Relaxed structures: F-43m ZnTe(110) on I-42m Cu2CdSiTe4(103)

5 cells of ZnTe(110) on 2 of Cu2CdSiTe4(103), with [001] along [010]; the film is strained by +1.4% and +0.6% in the plane and −0.4% along its normal. The learned potential PET-MAD placed the film on the substrate, for up to three pairs of terminations. DFT then relaxed up to 6 Å on each side of the interface, with the rest of the substrate held and the rest of the film rigid, and the same atoms of each slab alone.

The interface (14 Cd, 28 Cu, 14 Si, 101 Te and 45 Zn atoms), relaxed in r2SCAN+rVV10:
202
Lattice="6.1193 0 0 0 21.8166 0 0 0 56" pbc="T T F"
Te 1.864 9.745 7.314
Te 4.923 20.653 7.314
Te 2.077 5.225 7.724
Te 5.136 16.134 7.724
Cu 3.164 0.31 8.109
Cu 0.104 11.218 8.109
Cd 0.611 7.434 8.444
Cd 3.671 18.342 8.444
Te 1.204 1.507 8.889
Te 4.264 12.416 8.889
Cu 0.483 4.099 9.187
Cu 3.542 15.007 9.187
Si 3.13 10.191 9.443
Si 0.07 21.099 9.443
Te 4.435 8.062 10.006
Te 1.375 18.97 10.006
Cu 2.776 5.985 10.059
Cu 5.836 16.893 10.059
Te 4.625 4.168 10.695
Te 1.565 15.076 10.695
Cd 3.063 1.815 11.041
Cd 0.003 12.723 11.041
Te 1.655 10.467 11.523
Te 4.715 21.375 11.523
Cu 6.099 8.546 11.887
Cu 3.039 19.455 11.887
Te 1.409 6.438 12.187
Te 4.469 17.346 12.187
Si 0 4.405 12.738
Si 3.06 15.313 12.738
Te 1.405 2.363 13.317
Te 4.465 13.271 13.317
Cu 0 0.238 13.564
Cu 3.06 11.146 13.564
Te 4.714 9.231 13.946
Te 1.655 20.14 13.946
Cd 3.06 6.979 14.391
Cd 0 17.888 14.391
Te 4.714 4.727 14.835
Te 1.655 15.636 14.835
Cu 3.06 2.812 15.217
Cu 0 13.721 15.217
Te 4.465 0.688 15.464
Te 1.405 11.596 15.464
Si 0 9.554 16.044
Si 3.06 20.462 16.044
Te 1.405 7.512 16.624
Te 4.465 18.42 16.624
Cu 0 5.387 16.87
Cu 3.06 16.295 16.87
Te 1.655 3.472 17.252
Te 4.714 14.38 17.252
Cd 0 1.22 17.697
Cd 3.06 12.128 17.697
Te 4.714 9.876 18.142
Te 1.655 20.785 18.142
Cu 3.06 7.962 18.524
Cu 0 18.87 18.524
Te 4.465 5.837 18.77
Te 1.405 16.745 18.77
Si 3.06 3.795 19.35
Si 0 14.703 19.35
Te 4.465 1.753 19.93
Te 1.405 12.661 19.93
Cu 0 10.536 20.177
Cu 3.06 21.445 20.177
Te 1.655 8.621 20.559
Te 4.714 19.53 20.559
Cd 0 6.369 21.003
Cd 3.06 17.278 21.003
Te 1.655 4.117 21.448
Te 4.714 15.026 21.448
Cu 0 2.202 21.83
Cu 3.06 13.111 21.83
Te 1.405 0.077 22.077
Te 4.465 10.986 22.077
Si 3.06 8.944 22.657
Si 0 19.852 22.657
Te 4.465 6.902 23.236
Te 1.405 17.81 23.236
Cu 3.06 4.777 23.483
Cu 0 15.685 23.483
Te 4.714 2.862 23.865
Te 1.655 13.77 23.865
Cd 6.117 11.527 24.317
Cd 3.002 0.641 24.358
Te 1.685 9.289 24.72
Te 4.727 20.239 24.799
Cu 0.121 7.325 25.022
Cu 3.042 18.33 25.141
Te 4.462 16.203 25.32
Te 1.405 5.154 25.436
Si 3.033 14.181 25.91
Si 6.068 3.152 26.1
Te 4.406 12.126 26.464
Cu 3.257 9.83 26.636
Te 1.427 1.167 26.703
Cu 6.03 20.923 26.95
Te 4.808 7.884 27.044
Te 1.64 19.028 27.189
Cd 3.175 5.6 27.539
Cd 0.07 16.671 27.498
Cu 0.336 12.706 27.656
Te 1.85 14.595 28.074
Te 1.406 10.539 28.193
Te 4.733 3.454 28.43
Cu 2.936 1.569 28.797
Te 4.456 21.285 28.989
Si 0.027 8.648 29.081
Si 3.049 19.168 29.295
Te 2.228 7.302 29.602
Te 4.294 17.018 29.607
Te 1.505 1.78 31.008
Zn 5.979 3.793 31.061
Zn 5.97 21.538 31.185
Te 1.447 19.359 31.362
Zn 5.718 8.839 31.453
Te 1.357 15.05 31.493
Zn 5.987 17.158 31.603
Te 0.899 6.143 31.721
Te 1.427 10.746 31.673
Zn 0.172 12.892 32.17
Te 4.39 3.989 33.334
Zn 2.8 1.85 33.357
Te 4.477 21.577 33.422
Zn 2.857 6.156 33.558
Te 4.249 8.434 33.581
Zn 2.835 15.101 33.624
Zn 2.965 19.427 33.584
Te 4.251 12.854 33.718
Te 4.403 17.245 33.684
Zn 2.783 10.622 33.823
Te 1.352 1.906 35.611
Zn 5.866 4.033 35.624
Te 1.295 6.21 35.706
Zn 5.88 8.39 35.676
Zn 5.907 12.864 35.747
Te 1.336 19.421 35.676
Zn 5.909 21.584 35.68
Te 1.3 15.034 35.763
Zn 5.966 17.228 35.777
Te 1.196 10.618 35.857
Zn 2.852 1.907 37.852
Te 4.365 4.09 37.851
Zn 2.852 6.27 37.852
Te 4.365 8.453 37.851
Zn 2.852 10.634 37.852
Te 4.365 12.816 37.851
Zn 2.852 14.997 37.852
Te 4.365 17.18 37.851
Zn 2.852 19.36 37.852
Te 4.365 21.543 37.851
Te 1.305 1.908 39.993
Zn 5.912 4.089 39.994
Te 1.305 6.271 39.993
Zn 5.912 8.452 39.994
Te 1.305 10.635 39.993
Zn 5.912 12.815 39.994
Te 1.305 14.998 39.993
Zn 5.912 17.179 39.994
Te 1.305 19.361 39.993
Zn 5.912 21.542 39.994
Zn 2.852 1.907 42.136
Te 4.365 4.09 42.135
Zn 2.852 6.27 42.136
Te 4.365 8.453 42.135
Zn 2.852 10.634 42.136
Te 4.365 12.816 42.135
Zn 2.852 14.997 42.136
Te 4.365 17.18 42.135
Zn 2.852 19.36 42.136
Te 4.365 21.543 42.135
Zn 5.922 4.095 44.249
Zn 5.922 8.458 44.249
Zn 5.922 12.822 44.249
Zn 5.922 17.185 44.249
Zn 5.922 21.548 44.249
Te 1.319 1.915 44.288
Te 1.319 6.278 44.288
Te 1.319 10.641 44.288
Te 1.319 15.005 44.288
Te 1.319 19.368 44.288
Te 4.358 4.103 46.388
Te 4.358 8.466 46.388
Te 4.358 12.829 46.388
Te 4.358 17.192 46.388
Te 4.358 21.556 46.388
Zn 2.84 1.92 46.48
Zn 2.84 6.283 46.48
Zn 2.84 10.647 46.48
Zn 2.84 15.01 46.48
Zn 2.84 19.373 46.48
Zn 0.259 4.103 48.007
Zn 0.259 8.466 48.007
Zn 0.259 12.829 48.007
Zn 0.259 17.192 48.007
Zn 0.259 21.556 48.007
Te 1.463 1.921 48.72
Te 1.463 6.285 48.72
Te 1.463 10.648 48.72
Te 1.463 15.011 48.72
Te 1.463 19.375 48.72

The strained slab of F-43m ZnTe(110) alone (45 Te and 45 Zn atoms), relaxed in r2SCAN+rVV10:
90
Lattice="6.1193 0 0 0 21.8166 0 0 0 30.72" pbc="T T F"
Te 1.464 1.914 6.636
Te 1.464 6.278 6.638
Te 1.466 10.644 6.636
Te 1.465 15.007 6.636
Te 1.465 19.368 6.635
Zn 0.266 17.188 7.349
Zn 0.266 4.097 7.351
Zn 0.268 8.462 7.352
Zn 0.267 12.825 7.35
Zn 0.267 21.551 7.35
Zn 2.847 1.916 8.875
Zn 2.847 6.281 8.877
Zn 2.848 10.644 8.875
Zn 2.847 15.006 8.876
Zn 2.848 19.369 8.875
Te 4.362 4.097 8.967
Te 4.363 8.46 8.967
Te 4.364 12.824 8.966
Te 4.364 17.186 8.967
Te 4.364 21.549 8.966
Te 1.326 1.907 11.066
Zn 5.931 4.089 11.102
Te 1.326 6.27 11.067
Zn 5.931 8.452 11.101
Te 1.327 10.633 11.066
Zn 5.931 12.816 11.101
Te 1.326 14.997 11.066
Zn 5.931 17.179 11.102
Te 1.327 19.359 11.066
Zn 5.931 21.541 11.101
Zn 2.858 1.897 13.217
Te 4.371 4.08 13.216
Zn 2.858 6.26 13.217
Te 4.371 8.443 13.216
Zn 2.858 10.624 13.217
Te 4.371 12.806 13.216
Zn 2.858 14.987 13.217
Te 4.371 17.17 13.216
Zn 2.858 19.35 13.217
Te 4.371 21.533 13.216
Te 1.311 1.898 15.358
Zn 5.918 4.079 15.359
Te 1.311 6.261 15.358
Zn 5.918 8.442 15.359
Te 1.311 10.625 15.358
Zn 5.918 12.805 15.359
Te 1.311 14.988 15.358
Zn 5.918 17.169 15.359
Te 1.311 19.351 15.358
Zn 5.918 21.532 15.359
Zn 2.858 1.897 17.501
Te 4.371 4.08 17.5
Zn 2.858 6.26 17.501
Te 4.371 8.443 17.5
Zn 2.858 10.624 17.501
Te 4.371 12.806 17.5
Zn 2.858 14.987 17.501
Te 4.371 17.17 17.5
Zn 2.858 19.35 17.501
Te 4.371 21.533 17.5
Zn 5.929 4.085 19.614
Zn 5.929 8.448 19.614
Zn 5.929 12.812 19.614
Zn 5.929 17.175 19.614
Zn 5.929 21.538 19.614
Te 1.325 1.905 19.653
Te 1.325 6.268 19.653
Te 1.325 10.631 19.653
Te 1.325 14.995 19.653
Te 1.325 19.358 19.653
Zn 2.847 1.91 21.845
Te 4.364 4.093 21.753
Zn 2.847 6.274 21.845
Te 4.364 8.456 21.753
Zn 2.847 10.637 21.845
Te 4.364 12.819 21.753
Zn 2.847 15 21.845
Te 4.364 17.183 21.753
Zn 2.847 19.363 21.845
Te 4.364 21.546 21.753
Zn 0.265 4.093 23.372
Zn 0.265 8.456 23.372
Zn 0.265 12.819 23.372
Zn 0.265 17.183 23.372
Zn 0.265 21.546 23.372
Te 1.469 1.911 24.085
Te 1.469 6.275 24.085
Te 1.469 10.638 24.085
Te 1.469 15.002 24.085
Te 1.469 19.365 24.085

The interface (14 Cd, 28 Cu, 14 Si, 101 Te and 45 Zn atoms), relaxed in r2SCAN+rVV10:
202
Lattice="6.1193 0 0 0 21.8166 0 0 0 56" pbc="T T F"
Te 1.325 1.288 7.013
Te 4.385 12.197 7.013
Te 4.573 8.078 7.809
Te 1.513 18.986 7.809
Si 3.523 10.256 8.133
Si 0.463 21.164 8.133
Te 4.889 4.119 8.64
Te 1.829 15.027 8.64
Cu 3.477 6.166 9.025
Cu 0.418 17.074 9.025
Cd 3.125 1.987 9.104
Cd 0.066 12.896 9.104
Te 1.569 10.469 9.644
Te 4.629 21.378 9.644
Cu 5.97 8.532 9.924
Cu 2.91 19.441 9.924
Te 1.353 6.479 10.288
Te 4.412 17.387 10.288
Si 0.002 4.386 10.811
Si 3.062 15.294 10.811
Te 1.43 2.363 11.378
Te 4.489 13.271 11.378
Cu 6.108 0.261 11.633
Cu 3.049 11.169 11.633
Te 4.689 9.24 12.039
Te 1.629 20.148 12.039
Cd 3.06 6.979 12.471
Cd 0 17.888 12.471
Te 4.714 4.727 12.915
Te 1.655 15.636 12.915
Cu 3.06 2.812 13.297
Cu 0 13.721 13.297
Te 4.465 0.688 13.544
Te 1.405 11.596 13.544
Si 0 9.554 14.124
Si 3.06 20.462 14.124
Te 1.405 7.512 14.703
Te 4.465 18.42 14.703
Cu 0 5.387 14.95
Cu 3.06 16.295 14.95
Te 1.655 3.472 15.332
Te 4.714 14.38 15.332
Cd 0 1.22 15.777
Cd 3.06 12.128 15.777
Te 4.714 9.876 16.222
Te 1.655 20.785 16.222
Cu 3.06 7.962 16.603
Cu 0 18.87 16.603
Te 4.465 5.837 16.85
Te 1.405 16.745 16.85
Si 3.06 3.795 17.43
Si 0 14.703 17.43
Te 4.465 1.753 18.01
Te 1.405 12.661 18.01
Cu 0 10.536 18.257
Cu 3.06 21.445 18.257
Te 1.655 8.621 18.639
Te 4.714 19.53 18.639
Cd 0 6.369 19.083
Cd 3.06 17.278 19.083
Te 1.655 4.117 19.528
Te 4.714 15.026 19.528
Cu 0 2.202 19.91
Cu 3.06 13.111 19.91
Te 1.405 0.077 20.157
Te 4.465 10.986 20.157
Si 3.06 8.944 20.736
Si 0 19.852 20.736
Te 4.465 6.902 21.316
Te 1.405 17.81 21.316
Cu 3.06 4.777 21.563
Cu 0 15.685 21.563
Te 4.714 2.862 21.945
Te 1.655 13.77 21.945
Cd 3.06 0.61 22.39
Cd 0 11.518 22.39
Te 1.655 9.266 22.834
Te 4.714 20.175 22.834
Cu 0 7.351 23.216
Cu 3.06 18.26 23.216
Te 1.405 5.227 23.463
Te 4.465 16.135 23.463
Si 0 3.185 24.043
Si 3.06 14.093 24.043
Te 4.5 12.058 24.568
Te 1.389 1.154 24.679
Cu 3.133 9.925 24.798
Cu 6.004 20.897 24.975
Te 4.857 8.054 25.255
Te 1.531 18.931 25.266
Cd 3.233 5.781 25.539
Cd 6.027 16.654 25.774
Te 4.645 3.458 26.132
Te 1.597 14.353 26.092
Cu 6.113 12.378 26.503
Cu 2.797 1.655 26.799
Te 1.625 10.399 26.771
Te 4.256 21.332 26.878
Si 0.358 8.256 27.222
Si 2.845 19.258 27.417
Cu 0.319 4.171 27.708
Cu 3.533 14.602 27.657
Te 1.726 6.216 27.872
Te 4.167 17.098 27.92
Cd 3.882 10.881 28.44
Te 5.27 13.212 28.721
Te 1.419 2.32 28.933
Cd 5.6 0.342 29.241
Te 5.303 8.633 29.371
Te 1.199 19.762 29.419
Cu 3.58 6.81 29.495
Cu 5.396 18.23 29.774
Zn 2.245 2.898 31.38
Te 3.626 5.199 31.482
Te 3.897 0.747 31.557
Te 3.559 14.01 31.708
Zn 2.429 20.392 31.705
Te 3.31 9.744 31.821
Te 3.934 18.26 31.831
Zn 2.295 7.37 32.106
Zn 2.214 11.983 32.438
Zn 2.474 16.198 32.363
Te 0.657 3.011 33.629
Zn 5.119 5.108 33.704
Zn 5.276 0.834 33.785
Zn 4.983 9.556 33.829
Te 0.734 20.514 33.787
Te 0.392 7.37 33.85
Zn 4.992 14.039 33.882
Te 0.27 11.801 34.034
Te 0.497 16.154 33.985
Zn 5.293 18.425 34.022
Te 3.668 0.884 35.929
Zn 2.056 3.027 35.918
Te 3.605 5.188 35.924
Zn 2.034 7.343 35.967
Te 3.522 9.547 36.03
Zn 2.042 11.744 36.013
Te 3.601 18.339 36.031
Zn 2.133 20.549 36.017
Te 3.533 13.945 36.062
Zn 2.106 16.144 36.059
Zn 5.13 0.853 38.134
Te 0.523 3.035 38.134
Zn 5.13 5.216 38.134
Te 0.523 7.399 38.134
Zn 5.13 9.579 38.134
Te 0.523 11.762 38.134
Zn 5.13 13.943 38.134
Te 0.523 16.125 38.134
Zn 5.13 18.306 38.134
Te 0.523 20.489 38.134
Te 3.583 0.854 40.276
Zn 2.071 3.034 40.276
Te 3.583 5.217 40.276
Zn 2.071 7.398 40.276
Te 3.583 9.581 40.276
Zn 2.071 11.761 40.276
Te 3.583 13.944 40.276
Zn 2.071 16.125 40.276
Te 3.583 18.307 40.276
Zn 2.071 20.488 40.276
Zn 5.13 0.853 42.418
Te 0.523 3.035 42.417
Zn 5.13 5.216 42.418
Te 0.523 7.399 42.417
Zn 5.13 9.579 42.418
Te 0.523 11.762 42.417
Zn 5.13 13.943 42.418
Te 0.523 16.125 42.417
Zn 5.13 18.306 42.418
Te 0.523 20.489 42.417
Zn 2.081 3.041 44.532
Zn 2.081 7.404 44.532
Zn 2.081 11.768 44.532
Zn 2.081 16.131 44.532
Zn 2.081 20.494 44.532
Te 3.597 0.86 44.57
Te 3.597 5.224 44.57
Te 3.597 9.587 44.57
Te 3.597 13.95 44.57
Te 3.597 18.314 44.57
Te 0.517 3.048 46.67
Te 0.517 7.412 46.67
Te 0.517 11.775 46.67
Te 0.517 16.138 46.67
Te 0.517 20.502 46.67
Zn 5.118 0.866 46.762
Zn 5.118 5.229 46.762
Zn 5.118 9.593 46.762
Zn 5.118 13.956 46.762
Zn 5.118 18.319 46.762
Zn 2.537 3.048 48.29
Zn 2.537 7.412 48.29
Zn 2.537 11.775 48.29
Zn 2.537 16.138 48.29
Zn 2.537 20.502 48.29
Te 3.741 0.867 49.002
Te 3.741 5.231 49.002
Te 3.741 9.594 49.002
Te 3.741 13.957 49.002
Te 3.741 18.321 49.002
